Relaxed structures from a DFT study of interstitial S at the Frank partial of interstitial type in Si (Fd-3m)

They can include metastable forms and reference structures, such as a clean host or a free molecule. Learned potentials proposed many of the starting structures, and made any amorphous part.

The defect in the dipole's cell (SSi624), relaxed in r2SCAN:
625
Lattice="20.0514 -20.3168 -0.0005 20.2121 20.3168 -0.0013 0 0 15.3992" pbc="T T T"
Si 25.348 -12.441 0.013
Si 25.358 -10.107 0.042
Si 18.641 -9.772 0.022
Si 14.152 -9.111 0.015
Si 20.886 -9.046 0.033
Si 29.93 -6.767 0.025
Si 14.157 -6.731 0.049
Si 30.145 4.466 0.001
Si 25.592 6.819 0.049
Si 18.807 9.02 0.033
Si 25.593 9.213 0.009
Si 21.053 9.776 0.018
Si 14.325 10.045 0.046
Si 14.324 12.393 0.011
Si 27.647 -9.608 0.075
Si 27.639 -7.245 0.07
Si 20.904 -6.7 0.065
Si 23.177 -6.053 0.074
Si 16.394 -5.879 0.066
Si 23.208 -3.688 0.102
Si 16.41 -3.504 0.113
Si 25.483 -3.061 0.109
Si 11.81 -2.801 0.123
Si 18.693 -2.734 0.116
Si 21.092 2.748 0.118
Si 28.117 3.283 0.071
Si 23.378 3.528 0.113
Si 16.48 3.596 0.13
Si 23.367 5.916 0.064
Si 16.516 5.972 0.089
Si 9.787 6.529 0.119
Si 18.795 6.667 0.071
Si 12.056 7.104 0.101
Si 12.05 9.477 0.073
Si 25.486 -0.657 0.243
Si 18.762 -0.364 0.183
Si 21.051 0.374 0.182
Si 14.19 2.883 0.158
Si 9.765 4.139 0.17
Si 27.821 -0.545 0.335
Si 14.197 0.467 0.274
Si 11.928 -0.295 0.428
Si 29.259 1.278 0.468
Si 8.277 -1.329 1.473
Si 5.987 -1.131 1.602
Si 33.369 1.195 1.64
Si 5.933 1.128 1.658
Si 3.818 1.947 1.748
Si 22.037 18.354 1.743
Si 19.693 -19.149 1.766
Si 6.374 -4.741 1.85
Si 8.498 -3.617 1.848
Si 35.616 -1.889 1.787
Si 33.448 -1.065 1.772
Si 37.755 1.978 1.754
Si 22.103 16.015 1.842
Si 19.884 19.159 1.767
Si 24.111 -16.075 1.877
Si 17.544 -15.997 1.861
Si 19.74 -15.216 1.87
Si 26.442 -13.28 1.939
Si 13.111 -13.113 1.908
Si 19.741 -12.889 1.908
Si 15.293 -12.183 1.915
Si 21.975 -12.18 1.922
Si 15.294 -9.832 1.942
Si 10.824 -9.521 1.911
Si 10.863 -7.151 1.901
Si 33.28 -4.719 1.883
Si 35.565 -4.213 1.866
Si 28.863 -3.66 1.931
S 28.963 -1.521 1.903
Si 31.074 1.603 1.925
Si 6.359 4.717 1.901
Si 33.36 4.891 1.905
Si 28.87 7.3 1.921
Si 22.208 9.038 1.944
Si 28.893 9.666 1.914
Si 24.43 9.914 1.93
Si 17.694 12.156 1.914
Si 24.427 12.27 1.892
Si 19.927 12.89 1.898
Si 13.229 13.259 1.931
Si 26.609 13.254 1.875
Si 19.908 15.222 1.858
Si 28.744 -10.491 2.011
Si 21.991 -9.852 1.956
Si 24.263 -9.259 1.972
Si 17.522 -9 1.954
Si 31 -7.573 1.994
Si 24.272 -6.912 1.996
Si 17.539 -6.641 1.989
Si 26.548 -6.363 2.009
Si 12.993 -6.005 1.978
Si 19.803 -5.881 1.998
Si 26.562 -3.996 2.023
Si 12.982 -3.576 2.038
Si 19.848 -3.515 2.036
Si 22.143 -2.799 2.041
Si 15.25 -2.729 2.045
Si 24.583 2.742 2.018
Si 19.928 3.526 2.036
Si 26.835 3.679 2.046
Si 31.214 3.905 2.007
Si 19.945 5.892 1.997
Si 26.757 6.11 1.989
Si 13.125 6.181 2.033
Si 22.208 6.672 1.982
Si 15.403 6.815 2.009
Si 8.699 7.454 2.03
Si 15.416 9.18 1.973
Si 17.689 9.818 1.953
Si 10.964 10.378 2.004
Si 22.226 -0.416 2.107
Si 17.611 0.421 2.112
Si 17.634 2.796 2.056
Si 10.804 3.139 2.13
Si 13.088 3.78 2.073
Si 15.336 -0.338 2.17
Si 24.534 0.327 2.156
Si 10.879 0.708 2.43
Si 8.815 -0.065 3.336
Si 4.999 -1.913 3.548
Si 34.541 1.963 3.534
Si 7.136 1.592 3.576
Si 20.72 -18.348 3.69
Si 32.244 -1.498 3.726
Si 2.838 -1.157 3.655
Si 36.744 -1.129 3.667
Si 2.809 1.153 3.671
Si 36.708 1.187 3.65
Si 18.842 18.364 3.683
Si 20.82 -16.01 3.788
Si 23.039 -15.282 3.805
Si 16.477 -15.215 3.8
Si 23.073 -12.972 3.844
Si 16.441 -12.889 3.833
Si 18.653 -12.093 3.84
Si 11.97 -10.164 3.844
Si 7.57 -7.653 3.811
Si 9.712 -6.504 3.816
Si 5.164 -4.199 3.764
Si 9.726 -4.121 3.798
Si 32.196 -3.841 3.807
Si 30.56 0.288 3.752
Si 7.448 3.869 3.822
Si 34.522 4.256 3.808
Si 32.15 7.802 3.839
Si 27.744 10.307 3.84
Si 21.045 12.117 3.824
Si 23.255 12.936 3.813
Si 16.597 12.967 3.829
Si 16.603 15.286 3.785
Si 23.207 15.256 3.771
Si 18.821 16.019 3.774
Si 25.355 -12.43 3.867
Si 25.369 -10.093 3.897
Si 18.662 -9.751 3.875
Si 27.657 -9.584 3.937
Si 14.136 -9.125 3.871
Si 20.912 -9.013 3.886
Si 27.648 -7.214 3.945
Si 14.15 -6.74 3.902
Si 20.948 -6.657 3.917
Si 29.916 -6.658 3.942
Si 23.233 -5.981 3.924
Si 16.389 -5.883 3.917
Si 23.314 -3.593 3.95
Si 23.394 3.525 3.937
Si 29.99 4.375 3.921
Si 23.369 5.915 3.906
Si 16.517 5.972 3.936
Si 18.796 6.666 3.917
Si 29.993 6.721 3.879
Si 25.586 6.836 3.903
Si 18.808 9.019 3.88
Si 25.589 9.224 3.863
Si 12.049 9.482 3.93
Si 21.054 9.775 3.864
Si 14.325 10.046 3.893
Si 14.323 12.394 3.853
Si 29.916 -4.282 3.965
Si 16.409 -3.507 3.962
Si 25.63 -2.911 3.953
Si 11.809 -2.799 3.973
Si 18.693 -2.734 3.962
Si 25.871 -0.468 4.013
Si 18.767 -0.364 4.023
Si 21.059 0.372 4.011
Si 21.102 2.748 3.954
Si 14.191 2.882 4.006
Si 27.995 2.977 4.032
Si 16.481 3.596 3.976
Si 9.765 4.14 4.021
Si 9.788 6.53 3.971
Si 12.055 7.107 3.954
Si 14.195 0.466 4.121
Si 11.926 -0.295 4.278
Si 28.239 0.495 4.352
Si 8.272 -1.327 5.325
Si 5.982 -1.13 5.451
Si 33.643 -1.083 5.547
Si 5.929 1.129 5.505
Si 33.71 1.183 5.515
Si 31.456 1.492 5.541
Si 19.691 -19.146 5.604
Si 35.757 -1.932 5.598
Si 3.815 1.948 5.596
Si 37.753 1.985 5.586
Si 22.03 18.357 5.585
Si 19.874 19.16 5.603
Si 24.113 -16.074 5.726
Si 17.563 -15.989 5.714
Si 19.758 -15.206 5.721
Si 6.371 -4.737 5.701
Si 33.297 -4.724 5.726
Si 35.591 -4.24 5.713
Si 8.496 -3.615 5.699
Si 33.344 4.854 5.743
Si 24.425 12.273 5.744
Si 19.928 12.888 5.743
Si 26.605 13.259 5.729
Si 19.909 15.221 5.701
Si 22.102 16.018 5.686
Si 26.445 -13.278 5.79
Si 13.107 -13.145 5.755
Si 19.76 -12.874 5.758
Si 15.289 -12.194 5.762
Si 21.994 -12.155 5.771
Si 15.293 -9.841 5.79
Si 22.02 -9.819 5.806
Si 10.817 -9.52 5.768
Si 24.296 -9.203 5.821
Si 17.522 -9 5.802
Si 10.861 -7.15 5.754
Si 24.324 -6.838 5.849
Si 17.543 -6.64 5.835
Si 12.99 -6.006 5.83
Si 19.808 -5.874 5.843
Si 31.223 3.782 5.792
Si 6.361 4.719 5.751
Si 19.945 5.891 5.844
Si 26.733 6.12 5.847
Si 22.207 6.669 5.828
Si 28.832 7.321 5.801
Si 22.207 9.036 5.792
Si 15.418 9.18 5.819
Si 28.882 9.682 5.78
Si 17.69 9.818 5.799
Si 24.426 9.917 5.784
Si 17.695 12.157 5.756
Si 13.241 13.257 5.775
Si 28.748 -10.486 5.864
Si 31.005 -7.552 5.855
Si 26.606 -6.233 5.865
Si 26.653 -3.82 5.896
Si 12.981 -3.576 5.888
Si 19.858 -3.509 5.875
Si 28.914 -3.153 5.916
Si 22.158 -2.787 5.874
Si 15.249 -2.73 5.893
Si 22.265 -0.408 5.906
Si 24.591 0.344 5.912
Si 17.637 2.795 5.899
Si 24.54 2.755 5.879
Si 19.932 3.525 5.876
Si 26.759 3.691 5.913
Si 13.09 3.776 5.921
Si 13.128 6.177 5.88
Si 15.405 6.814 5.857
Si 8.702 7.458 5.881
Si 10.965 10.393 5.857
Si 15.335 -0.34 6.015
Si 17.609 0.42 5.951
Si 10.805 3.137 5.98
Si 10.876 0.707 6.281
Si 28.864 -0.69 6.358
Si 8.809 -0.063 7.188
Si 30.88 0.12 7.299
Si 4.99 -1.909 7.397
Si 7.126 1.591 7.429
Si 20.716 -18.347 7.537
Si 32.528 -1.56 7.514
Si 2.827 -1.156 7.504
Si 36.78 -1.138 7.525
Si 2.804 1.154 7.518
Si 36.809 1.177 7.534
Si 34.675 1.969 7.457
Si 18.87 18.357 7.539
Si 20.828 -16.007 7.639
Si 16.483 -15.208 7.646
Si 5.16 -4.193 7.614
Si 9.723 -4.119 7.649
Si 34.531 4.261 7.649
Si 16.621 15.274 7.638
Si 23.203 15.261 7.619
Si 18.835 16.013 7.624
Si 23.046 -15.276 7.654
Si 23.082 -12.964 7.692
Si 16.446 -12.887 7.679
Si 25.362 -12.415 7.713
Si 18.658 -12.091 7.687
Si 11.966 -10.188 7.689
Si 25.381 -10.073 7.743
Si 18.663 -9.751 7.722
Si 14.131 -9.137 7.717
Si 20.911 -9.013 7.733
Si 7.563 -7.646 7.667
Si 14.149 -6.749 7.748
Si 9.708 -6.502 7.667
Si 32.245 -3.86 7.66
Si 7.446 3.867 7.672
Si 29.971 4.251 7.71
Si 29.991 6.634 7.697
Si 32.136 7.769 7.677
Si 18.808 9.018 7.728
Si 25.581 9.224 7.719
Si 21.054 9.773 7.714
Si 14.329 10.043 7.74
Si 27.732 10.316 7.699
Si 21.044 12.117 7.673
Si 14.332 12.391 7.7
Si 23.249 12.942 7.661
Si 16.607 12.957 7.681
Si 27.667 -9.556 7.78
Si 27.665 -7.174 7.784
Si 20.939 -6.662 7.765
Si 29.926 -6.589 7.776
Si 23.219 -5.982 7.775
Si 16.387 -5.887 7.763
Si 29.941 -4.182 7.8
Si 23.27 -3.604 7.807
Si 16.409 -3.509 7.807
Si 25.554 -2.898 7.824
Si 11.808 -2.8 7.823
Si 18.693 -2.736 7.803
Si 21.065 0.373 7.829
Si 21.083 2.748 7.808
Si 27.923 2.868 7.837
Si 23.36 3.527 7.799
Si 16.486 3.594 7.824
Si 23.355 5.916 7.762
Si 16.519 5.97 7.785
Si 9.789 6.527 7.819
Si 18.798 6.664 7.766
Si 25.571 6.832 7.763
Si 12.058 7.099 7.799
Si 12.055 9.473 7.769
Si 25.561 -0.468 7.943
Si 18.772 -0.365 7.853
Si 14.195 2.879 7.854
Si 9.764 4.137 7.87
Si 14.198 0.464 7.969
Si 11.928 -0.297 8.127
Si 27.797 0.323 8.154
Si 8.262 -1.325 9.175
Si 31.39 1.407 9.216
Si 5.971 -1.129 9.304
Si 33.673 1.173 9.347
Si 33.716 -1.092 9.443
Si 5.917 1.129 9.36
Si 22.035 18.355 9.445
Si 19.729 -19.149 9.474
Si 8.493 -3.611 9.549
Si 35.815 -1.941 9.472
Si 3.799 1.946 9.451
Si 37.804 1.985 9.47
Si 22.106 16.016 9.541
Si 19.882 19.157 9.469
Si 24.11 -16.076 9.577
Si 17.568 -15.989 9.56
Si 19.761 -15.205 9.569
Si 26.444 -13.278 9.636
Si 13.096 -13.17 9.592
Si 19.761 -12.875 9.606
Si 15.279 -12.208 9.605
Si 21.995 -12.156 9.619
Si 15.285 -9.853 9.636
Si 10.816 -9.532 9.609
Si 17.514 -9.01 9.648
Si 10.861 -7.158 9.598
Si 6.365 -4.729 9.553
Si 33.322 -4.74 9.581
Si 35.611 -4.246 9.565
Si 31.208 3.704 9.588
Si 6.358 4.718 9.599
Si 33.325 4.822 9.576
Si 28.843 7.274 9.623
Si 22.202 9.037 9.646
Si 28.888 9.649 9.613
Si 24.416 9.929 9.631
Si 17.7 12.151 9.61
Si 24.417 12.282 9.593
Si 19.931 12.886 9.596
Si 13.252 13.245 9.626
Si 26.598 13.269 9.58
Si 19.914 15.218 9.555
Si 28.749 -10.485 9.703
Si 22.017 -9.822 9.653
Si 24.293 -9.208 9.669
Si 31.014 -7.565 9.664
Si 24.315 -6.845 9.694
Si 17.531 -6.65 9.683
Si 26.596 -6.239 9.708
Si 12.99 -6.01 9.676
Si 19.793 -5.886 9.692
Si 26.633 -3.83 9.731
Si 12.982 -3.579 9.735
Si 19.83 -3.523 9.728
Si 22.115 -2.8 9.732
Si 15.25 -2.731 9.74
Si 24.502 2.745 9.742
Si 19.928 3.523 9.737
Si 26.754 3.63 9.75
Si 19.941 5.89 9.698
Si 26.735 6.081 9.685
Si 13.13 6.171 9.725
Si 22.202 6.668 9.686
Si 15.407 6.811 9.706
Si 8.7 7.457 9.726
Si 15.421 9.176 9.668
Si 17.693 9.814 9.651
Si 10.969 10.382 9.685
Si 28.907 -3.183 9.757
Si 22.139 -0.42 9.788
Si 24.391 0.341 9.823
Si 17.621 0.418 9.797
Si 17.635 2.794 9.754
Si 10.806 3.135 9.828
Si 13.092 3.772 9.769
Si 15.342 -0.34 9.861
Si 28.82 -0.722 10.096
Si 10.88 0.705 10.128
Si 8.812 -0.063 11.034
Si 30.837 0.123 11.025
Si 4.985 -1.908 11.255
Si 32.475 -1.571 11.339
Si 7.131 1.591 11.274
Si 34.638 1.962 11.296
Si 20.711 -18.351 11.418
Si 2.821 -1.156 11.368
Si 36.788 -1.139 11.408
Si 2.801 1.153 11.386
Si 36.782 1.176 11.378
Si 18.876 18.357 11.411
Si 20.818 -16.011 11.493
Si 23.038 -15.283 11.505
Si 16.48 -15.215 11.488
Si 23.072 -12.973 11.542
Si 16.442 -12.893 11.523
Si 18.652 -12.099 11.533
Si 11.966 -10.192 11.532
Si 7.567 -7.651 11.505
Si 9.71 -6.502 11.51
Si 5.158 -4.192 11.469
Si 9.726 -4.119 11.494
Si 32.235 -3.882 11.496
Si 7.447 3.868 11.52
Si 29.989 4.215 11.532
Si 34.527 4.256 11.486
Si 30.003 6.61 11.526
Si 32.138 7.763 11.515
Si 27.739 10.309 11.529
Si 21.042 12.119 11.529
Si 23.249 12.941 11.518
Si 16.609 12.954 11.534
Si 16.626 15.27 11.494
Si 23.203 15.261 11.477
Si 18.838 16.013 11.479
Si 25.354 -12.43 11.561
Si 25.369 -10.093 11.589
Si 18.655 -9.76 11.569
Si 27.656 -9.583 11.623
Si 14.129 -9.141 11.563
Si 20.901 -9.026 11.581
Si 27.65 -7.21 11.62
Si 14.145 -6.752 11.596
Si 20.923 -6.676 11.612
Si 29.928 -6.682 11.589
Si 23.2 -6.007 11.622
Si 16.382 -5.891 11.613
Si 29.945 -4.315 11.575
Si 23.358 5.916 11.619
Si 16.518 5.971 11.638
Si 18.796 6.665 11.621
Si 25.573 6.842 11.59
Si 12.059 7.093 11.641
Si 18.806 9.02 11.583
Si 25.582 9.23 11.553
Si 12.057 9.463 11.606
Si 21.052 9.775 11.568
Si 14.331 10.036 11.59
Si 14.336 12.382 11.552
Si 23.239 -3.631 11.651
Si 16.4 -3.513 11.659
Si 25.522 -2.948 11.663
Si 11.811 -2.8 11.671
Si 18.679 -2.74 11.659
Si 18.744 -0.367 11.727
Si 21.022 0.371 11.722
Si 21.083 2.746 11.673
Si 27.931 2.827 11.673
Si 14.193 2.881 11.706
Si 23.37 3.524 11.675
Si 16.483 3.594 11.678
Si 9.765 4.136 11.718
Si 9.788 6.526 11.665
Si 25.487 -0.52 11.759
Si 14.204 0.466 11.818
Si 27.711 0.236 11.903
Si 11.932 -0.296 11.974
Si 8.273 -1.328 13.021
Si 31.359 1.419 12.964
Si 5.984 -1.129 13.151
Si 5.934 1.129 13.21
Si 33.63 1.161 13.18
Si 19.674 -19.148 13.34
Si 35.751 -1.935 13.327
Si 33.631 -1.102 13.3
Si 3.819 1.945 13.302
Si 37.73 1.977 13.343
Si 22.023 18.358 13.31
Si 19.864 19.158 13.344
Si 24.11 -16.076 13.427
Si 17.542 -15.997 13.416
Si 19.74 -15.218 13.422
Si 13.103 -13.16 13.433
Si 15.283 -12.206 13.449
Si 10.861 -7.153 13.443
Si 6.372 -4.738 13.4
Si 33.312 -4.747 13.425
Si 35.6 -4.246 13.412
Si 8.498 -3.615 13.398
Si 31.225 3.719 13.433
Si 6.358 4.715 13.448
Si 33.335 4.83 13.411
Si 28.891 9.659 13.447
Si 24.425 12.271 13.444
Si 26.606 13.257 13.426
Si 19.909 15.222 13.414
Si 22.101 16.019 13.397
Si 26.441 -13.283 13.486
Si 19.742 -12.889 13.457
Si 21.976 -12.178 13.47
Si 15.286 -9.85 13.483
Si 21.993 -9.849 13.503
Si 10.821 -9.523 13.452
Si 24.267 -9.25 13.516
Si 17.513 -9.012 13.497
Si 31.02 -7.616 13.497
Si 24.275 -6.9 13.54
Si 17.529 -6.651 13.533
Si 12.992 -6.007 13.525
Si 19.79 -5.891 13.542
Si 28.864 -3.458 13.494
Si 26.74 6.12 13.506
Si 22.204 6.673 13.537
Si 28.864 7.289 13.453
Si 22.206 9.038 13.497
Si 15.417 9.179 13.523
Si 17.689 9.818 13.506
Si 24.427 9.915 13.482
Si 10.972 10.348 13.528
Si 17.694 12.157 13.469
Si 19.926 12.889 13.451
Si 13.247 13.236 13.472
Si 28.745 -10.499 13.551
Si 26.551 -6.327 13.55
Si 26.57 -3.948 13.558
Si 12.982 -3.577 13.586
Si 19.826 -3.525 13.579
Si 22.113 -2.811 13.585
Si 15.249 -2.73 13.595
Si 28.718 -1.107 13.646
Si 24.549 2.734 13.61
Si 17.632 2.795 13.608
Si 19.925 3.526 13.592
Si 26.79 3.696 13.551
Si 13.09 3.777 13.621
Si 19.943 5.892 13.551
Si 13.127 6.179 13.579
Si 15.404 6.814 13.559
Si 8.698 7.448 13.574
Si 22.167 -0.426 13.655
Si 15.334 -0.339 13.721
Si 24.447 0.308 13.696
Si 17.608 0.42 13.665
Si 10.805 3.137 13.679
Si 10.883 0.706 13.977
Si 30.596 -0.087 14.499
Si 8.818 -0.066 14.884
Si 5.002 -1.913 15.1
Si 7.139 1.591 15.127
Si 32.337 -1.56 15.184
Si 2.842 -1.157 15.212
Si 2.81 1.153 15.226
Si 34.496 1.952 15.178
Si 20.72 -18.351 15.25
Si 20.816 -16.013 15.341
Si 16.449 -15.225 15.345
Si 5.164 -4.198 15.316
Si 9.727 -4.123 15.345
Si 32.207 -3.891 15.331
Si 36.71 -1.136 15.274
Si 36.673 1.179 15.253
Si 34.485 4.254 15.349
Si 23.207 15.257 15.323
Si 18.821 16.019 15.333
Si 18.819 18.366 15.273
Si 23.035 -15.287 15.355
Si 23.066 -12.979 15.392
Si 16.422 -12.901 15.378
Si 18.636 -12.111 15.386
Si 11.991 -10.134 15.382
Si 7.572 -7.66 15.355
Si 9.713 -6.507 15.361
Si 29.945 -4.436 15.385
Si 7.448 3.869 15.371
Si 30.08 6.781 15.376
Si 32.202 7.848 15.367
Si 27.747 10.297 15.38
Si 21.044 12.118 15.378
Si 23.254 12.937 15.364
Si 16.597 12.967 15.391
Si 16.605 15.286 15.354
